Relaxed crystal structures

SrCdZnP2 (P21/m), relaxed in r2SCAN:
{"group": "P2_1/m", "cell": {"a": 7.31, "b": 4.224, "c": 7.201, "beta": 90.1}, "sites": [["Sr", "2e", 0.2458, 0.25, 0.0067], ["Zn", "2e", 0.0839, 0.75, 0.6293], ["Cd", "2e", 0.5832, 0.25, 0.6355], ["P", "2e", 0.0699, 0.75, 0.2767], ["P", "2e", 0.5983, 0.25, 0.2549]]}

Sr2ZnP2 (Pmmn), relaxed in r2SCAN:
{"group": "Pmmn", "origin": 2, "cell": {"a": 4.185, "b": 7.91, "c": 7.634}, "sites": [["Sr", "4e", 0.25, 0.0101, 0.2782], ["Zn", "2a", 0.25, 0.25, 0.9112], ["P", "2a", 0.25, 0.25, 0.6053], ["P", "2b", 0.25, 0.75, 0.93]]}

SrMgHgP2 (P21/m), relaxed in r2SCAN:
{"group": "P2_1/m", "cell": {"a": 7.458, "b": 4.332, "c": 7.32, "beta": 89.1}, "sites": [["Sr", "2e", 0.2505, 0.25, 0.0095], ["Mg", "2e", 0.0907, 0.75, 0.6216], ["Hg", "2e", 0.5846, 0.25, 0.6572], ["P", "2e", 0.0691, 0.75, 0.2654], ["P", "2e", 0.5896, 0.25, 0.254]]}

SrZn2P2 (Pnma), relaxed in r2SCAN:
{"group": "Pnma", "cell": {"a": 9.619, "b": 4.009, "c": 10.37}, "sites": [["Sr", "4c", 0.2497, 0.25, 0.3216], ["Zn", "4c", 0.0514, 0.25, 0.6121], ["Zn", "4c", 0.094, 0.25, 0.0518], ["P", "4c", 0.4818, 0.25, 0.6654], ["P", "4c", 0.342, 0.25, 0.035]]}

Sr2CdZn3P4 (Pm), relaxed in r2SCAN:
{"group": "Pm", "cell": {"a": 7.199, "b": 4.154, "c": 7.158, "beta": 89.96}, "sites": [["Sr", "1a", 0.248, 0, 0.005], ["Sr", "1b", 0.7518, 0.5, 0.9984], ["Zn", "1b", 0.0838, 0.5, 0.6293], ["Zn", "1a", 0.9178, 0, 0.3708], ["Zn", "1b", 0.4149, 0.5, 0.3677], ["Cd", "1a", 0.584, 0, 0.633], ["P", "1b", 0.0821, 0.5, 0.2787], ["P", "1a", 0.9298, 0, 0.7268], ["P", "1a", 0.5841, 0, 0.2634], ["P", "1b", 0.4022, 0.5, 0.7335]]}

Sr2CdP2 (Pmmn), relaxed in r2SCAN:
{"group": "Pmmn", "origin": 2, "cell": {"a": 4.351, "b": 7.833, "c": 7.926}, "sites": [["Sr", "4e", 0.25, 0.0081, 0.2891], ["Cd", "2a", 0.25, 0.25, 0.9223], ["P", "2a", 0.25, 0.25, 0.6009], ["P", "2b", 0.25, 0.75, 0.9052]]}

Sr4CdZnP4 (Pmm2), relaxed in r2SCAN:
{"group": "Pmm2", "cell": {"a": 4.273, "b": 7.88, "c": 7.775}, "sites": [["Sr", "2g", 0, 0.2431, 0.284], ["Sr", "2h", 0.5, 0.2604, 0.717], ["Cd", "1a", 0, 0, 0.9225], ["P", "1a", 0, 0, 0.5995], ["P", "1c", 0.5, 0, 0.0981], ["Zn", "1d", 0.5, 0.5, 0.0895], ["P", "1d", 0.5, 0.5, 0.3938], ["P", "1b", 0, 0.5, 0.9328]]}

Sr4CdZnP4 (P21/m), relaxed in r2SCAN:
{"group": "P2_1/m", "cell": {"a": 8.561, "b": 7.878, "c": 7.767, "beta": 89.95}, "sites": [["Sr", "4f", 0.1273, 0.0068, 0.2835], ["Sr", "4f", 0.623, 0.0096, 0.2827], ["Cd", "2e", 0.1259, 0.25, 0.9197], ["Zn", "2e", 0.6237, 0.25, 0.9142], ["P", "2e", 0.1251, 0.25, 0.5943], ["P", "2e", 0.6245, 0.25, 0.6108], ["P", "2e", 0.3872, 0.25, 0.0806], ["P", "2e", 0.8623, 0.25, 0.0792]]}

Sr5Mg6Hg4P10 (C2/m), relaxed in r2SCAN:
{"group": "C2/m", "cell": {"a": 37.285, "b": 4.327, "c": 7.302, "beta": 89.41}, "sites": [["Sr", "2a", 0, 0, 0], ["Sr", "4i", 0.1001, 0.5, 0.0044], ["Sr", "4i", 0.1998, 0, 0.9896], ["Mg", "4i", 0.067, 0, 0.6237], ["Mg", "4i", 0.2681, 0, 0.6224], ["Mg", "4i", 0.4675, 0, 0.6274], ["Hg", "4i", 0.1668, 0.5, 0.6551], ["Hg", "4i", 0.3667, 0.5, 0.6572], ["P", "4i", 0.0644, 0, 0.2638], ["P", "4i", 0.168, 0.5, 0.2517], ["P", "4i", 0.264, 0, 0.2655], ["P", "4i", 0.3683, 0.5, 0.2566], ["P", "4i", 0.4661, 0, 0.2673]]}
